Relaxed structures: I4/mcm Mo2B(001) on Fm-3m CaS(100)

1 cell of Mo2B(001) on 2 of CaS(100), with [100] along [001]; the film is strained by +2.7% and +2.7% in the plane and −2.1% along its normal. The learned potential PET-MAD placed the film on the substrate, for up to three pairs of terminations. DFT then relaxed up to 6 Å on each side of the interface, with the rest of the substrate held and the rest of the film rigid, and the same atoms of each slab alone.

The interface (10 B, 14 Ca, 20 Mo and 14 S atoms), relaxed in r2SCAN+rVV10:
58
Lattice="4.0193 4.0193 0 -4.0193 4.0193 0 0 0 43.2" pbc="T T F"
S -2.006 2.008 6.839
S -2.006 6.027 6.839
Ca -4.016 4.017 6.92
Ca 0.003 4.017 6.92
Ca -2.007 2.009 9.679
S -4.019 4.019 9.713
S 0 4.019 9.713
Ca -2.007 6.028 9.679
Ca 0 0 12.536
S -2.01 2.01 12.536
S 2.01 2.01 12.536
Ca 0 4.019 12.536
S 0 0 15.378
Ca -2.01 2.01 15.378
Ca 2.01 2.01 15.378
S 0 4.019 15.378
Ca 0 0 18.22
S -2.01 2.01 18.22
S 2.01 2.01 18.22
Ca 0 4.019 18.22
S -0.007 0.019 21.04
Ca 1.989 6.034 21.047
Ca 2.009 2.022 21.058
S -0.013 4.016 21.064
Ca -0.051 0.072 23.833
S -1.966 6.059 23.794
Ca -0.104 3.997 23.904
S 1.977 6.041 24.375
Mo -1.781 6.136 26.333
Mo -0.451 1.891 26.517
Mo 1.112 4.665 26.538
Mo -3.09 3.249 26.573
B -1.031 4.086 27.213
B 2.996 3.918 27.762
Mo -1.648 1.994 28.73
Mo 0.877 3.33 28.71
Mo -2.989 4.61 28.706
Mo -0.442 5.907 28.688
B 2.984 3.95 29.713
B -1.035 3.961 30.074
Mo -3.095 3.32 31.04
Mo 1.036 4.604 31.038
Mo -0.378 1.9 31.062
Mo -1.665 6.027 31.055
B -1.031 3.964 32.041
B 2.989 3.964 32.397
Mo -1.678 1.993 33.365
Mo 0.94 3.317 33.363
Mo -3.001 4.61 33.364
Mo -0.386 5.933 33.365
B 2.989 3.963 34.407
B -1.03 3.963 34.516
Mo -0.392 1.958 35.648
Mo -3.037 3.325 35.648
Mo 0.975 4.6 35.647
Mo -1.668 5.972 35.649
B -1.032 3.963 36.308
B 2.987 3.964 36.25

The strained slab of I4/mcm Mo2B(001) alone (10 B and 20 Mo atoms), relaxed in r2SCAN+rVV10:
30
Lattice="4.0193 4.0193 0 -4.0193 4.0193 0 0 0 23.04" pbc="T T F"
Mo -0.448 1.855 6.618
Mo -3.199 3.378 6.617
Mo 1.075 4.604 6.617
Mo -1.676 6.128 6.617
B -1.062 3.992 7.349
B 2.958 3.991 7.883
Mo -1.675 2.042 8.817
Mo 0.888 3.378 8.817
Mo -3.01 4.604 8.817
Mo -0.447 5.94 8.816
B 2.958 3.991 9.843
B -1.061 3.991 10.183
Mo -0.414 1.928 11.164
Mo -3.125 3.344 11.164
Mo 1.003 4.639 11.164
Mo -1.707 6.056 11.164
B -1.061 3.992 12.154
B 2.959 3.992 12.51
Mo -1.708 2.02 13.479
Mo 0.91 3.345 13.477
Mo -3.031 4.638 13.478
Mo -0.415 5.961 13.479
B 2.959 3.991 14.521
B -1.06 3.991 14.63
Mo -0.421 1.986 15.761
Mo -3.067 3.352 15.762
Mo 0.945 4.628 15.761
Mo -1.698 6 15.763
B -1.062 3.99 16.422
B 2.958 3.992 16.364

The interface (10 B, 14 Ca, 20 Mo and 14 S atoms), relaxed in r2SCAN+rVV10:
58
Lattice="4.0193 4.0193 0 -4.0193 4.0193 0 0 0 43.2" pbc="T T F"
S -2.006 2.008 6.75
S -2.006 6.027 6.75
Ca -4.016 4.017 6.831
Ca 0.003 4.017 6.831
Ca -2.007 2.009 9.589
S -4.019 4.019 9.624
S 0 4.019 9.624
Ca -2.007 6.028 9.589
Ca 0 0 12.447
S -2.01 2.01 12.447
S 2.01 2.01 12.447
Ca 0 4.019 12.447
S 0 0 15.289
Ca -2.01 2.01 15.289
Ca 2.01 2.01 15.289
S 0 4.019 15.289
Ca 0 0 18.131
S -2.01 2.01 18.131
S 2.01 2.01 18.131
Ca 0 4.019 18.131
S 0.011 3.99 20.923
S -0.002 0.022 20.98
Ca -1.978 6.018 20.974
Ca 1.993 6.031 20.966
Ca 0.044 3.948 23.689
S 1.892 6.033 23.707
Ca -0.021 0.027 23.823
S -1.842 5.983 24.157
B -0.285 2.807 25.975
Mo 1.723 3.329 26.537
Mo 1.784 6.147 26.483
Mo -0.997 4.845 26.594
Mo 0.371 0.795 26.742
B -0.312 2.86 27.722
B -0.246 6.796 27.808
Mo 1.701 2.195 28.866
Mo -2.255 3.437 28.869
Mo 0.357 4.785 28.855
Mo 3.092 4.84 28.877
B -0.275 6.818 29.857
B -0.274 2.815 30.195
Mo 0.372 0.747 31.19
Mo 1.797 3.459 31.187
Mo -0.917 4.889 31.187
Mo 1.675 6.191 31.189
B -0.273 2.816 32.173
B -0.275 6.835 32.554
Mo 1.694 2.173 33.533
Mo -2.242 3.457 33.533
Mo 0.366 4.782 33.535
Mo 3.103 4.866 33.533
B -0.276 6.834 34.572
B -0.274 2.815 34.719
Mo 0.34 0.82 35.772
Mo 1.721 3.432 35.773
Mo -0.897 4.81 35.773
Mo 1.747 6.211 35.772
B -0.276 2.813 36.479

The strained slab of I4/mcm Mo2B(001) alone (10 B and 20 Mo atoms), relaxed in r2SCAN+rVV10:
30
Lattice="4.0193 4.0193 0 -4.0193 4.0193 0 0 0 24" pbc="T T F"
B -0.267 2.811 6.682
Mo 0.345 0.798 7.421
Mo 1.746 3.423 7.42
Mo -0.879 4.824 7.42
Mo 1.739 6.218 7.42
B -0.267 2.811 8.488
B -0.267 6.83 8.652
Mo 1.696 2.189 9.665
Mo -2.23 3.431 9.666
Mo 0.354 4.774 9.665
Mo 3.131 4.866 9.666
B -0.267 6.83 10.662
B -0.268 2.81 11.025
Mo 0.378 0.741 11.998
Mo 1.803 3.453 11.995
Mo -0.911 4.883 11.995
Mo 1.681 6.185 11.997
B -0.267 2.809 12.981
B -0.269 6.829 13.363
Mo 1.7 2.167 14.341
Mo -2.236 3.45 14.341
Mo 0.372 4.776 14.343
Mo 3.109 4.86 14.341
B -0.27 6.828 15.38
B -0.268 2.809 15.527
Mo 0.346 0.814 16.58
Mo 1.727 3.426 16.581
Mo -0.891 4.804 16.581
Mo 1.753 6.205 16.58
B -0.27 2.807 17.287

The interface (10 B, 14 Ca, 20 Mo and 14 S atoms), relaxed in r2SCAN+rVV10:
58
Lattice="4.0193 4.0193 0 -4.0193 4.0193 0 0 0 43.2" pbc="T T F"
S -2.006 2.008 6.946
S -2.006 6.027 6.946
Ca -4.016 4.017 7.027
Ca 0.003 4.017 7.027
Ca -2.007 2.009 9.786
S -4.019 4.019 9.82
S 0 4.019 9.82
Ca -2.007 6.028 9.786
Ca 0 0 12.643
S -2.01 2.01 12.643
S 2.01 2.01 12.643
Ca 0 4.019 12.643
S 0 0 15.485
Ca -2.01 2.01 15.485
Ca 2.01 2.01 15.485
S 0 4.019 15.485
Ca 0 0 18.327
S -2.01 2.01 18.327
S 2.01 2.01 18.327
Ca 0 4.019 18.327
S 4.017 4.019 21.145
Ca 2.007 2.009 21.188
S -0.002 4.019 21.154
Ca 2.008 6.029 21.188
Ca 4.015 4.019 23.945
Ca -0.004 4.019 23.965
S 2.005 2.009 24.086
S 2.006 6.029 24.087
B -0.011 4.026 26.53
B 4.008 4.026 26.479
Mo -0.706 2.015 27.051
Mo 1.999 3.333 27.053
Mo -2.022 4.72 27.051
Mo 0.681 6.037 27.052
B 4.008 4.027 28.215
B -0.012 4.026 28.311
Mo 0.611 1.983 29.371
Mo -2.054 3.404 29.371
Mo 2.031 4.648 29.372
Mo -0.633 6.068 29.372
B -0.011 4.026 30.364
B 4.007 4.025 30.702
Mo -0.655 2.079 31.677
Mo 1.936 3.381 31.678
Mo -1.96 4.668 31.677
Mo 0.634 5.975 31.68
B 4.008 4.025 32.666
B -0.012 4.023 33.041
Mo 0.616 1.962 34.029
Mo -2.072 3.394 34.023
Mo 2.047 4.654 34.022
Mo -0.643 6.084 34.025
B -0.013 4.024 35.005
B 4 4.03 35.535
Mo -0.654 2.117 36.222
Mo 1.899 3.397 36.213
Mo -1.926 4.635 36.22
Mo 0.613 5.943 36.218

The strained slab of I4/mcm Mo2B(001) alone (10 B and 20 Mo atoms), relaxed in r2SCAN+rVV10:
30
Lattice="4.0193 4.0193 0 -4.0193 4.0193 0 0 0 23.04" pbc="T T F"
B -0.013 4.028 6.627
B 4.006 4.028 6.581
Mo -0.642 2.02 7.274
Mo 1.996 3.399 7.274
Mo -2.022 4.657 7.274
Mo 0.616 6.037 7.274
B 4.006 4.028 8.409
B -0.013 4.028 8.519
Mo 0.606 1.982 9.57
Mo -2.059 3.409 9.57
Mo 2.034 4.647 9.571
Mo -0.631 6.074 9.571
B -0.012 4.029 10.572
B 4.006 4.028 10.903
Mo -0.656 2.081 11.882
Mo 1.935 3.384 11.884
Mo -1.962 4.67 11.882
Mo 0.632 5.977 11.885
B 4.006 4.027 12.871
B -0.013 4.025 13.246
Mo 0.615 1.964 14.235
Mo -2.073 3.396 14.228
Mo 2.046 4.656 14.228
Mo -0.644 6.086 14.23
B -0.014 4.027 15.21
B 3.999 4.032 15.74
Mo -0.655 2.12 16.427
Mo 1.898 3.399 16.419
Mo -1.927 4.637 16.426
Mo 0.611 5.945 16.423
